Relaxed structures: Pt2Ga3 with Au on 4 of 8 Pt sites

The cell and atoms relaxed within their starting symmetry. The learned potential PET-MAD chose the sites of any additives.

The crystal (Au2Ga6Pt2), relaxed in r2SCAN:
{"group": "C2/m", "cell": {"a": 13.449, "b": 4.132, "c": 7.692, "beta": 123.65}, "sites": [["Au", "4i", 0.1057, 0, 0.234], ["Ga", "4i", 0.0406, 0.5, 0.3614], ["Ga", "4i", 0.1176, 0, 0.8914], ["Ga", "4i", 0.2387, 0, 0.6554], ["Pt", "4i", 0.1774, 0.5, 0.7648]]}
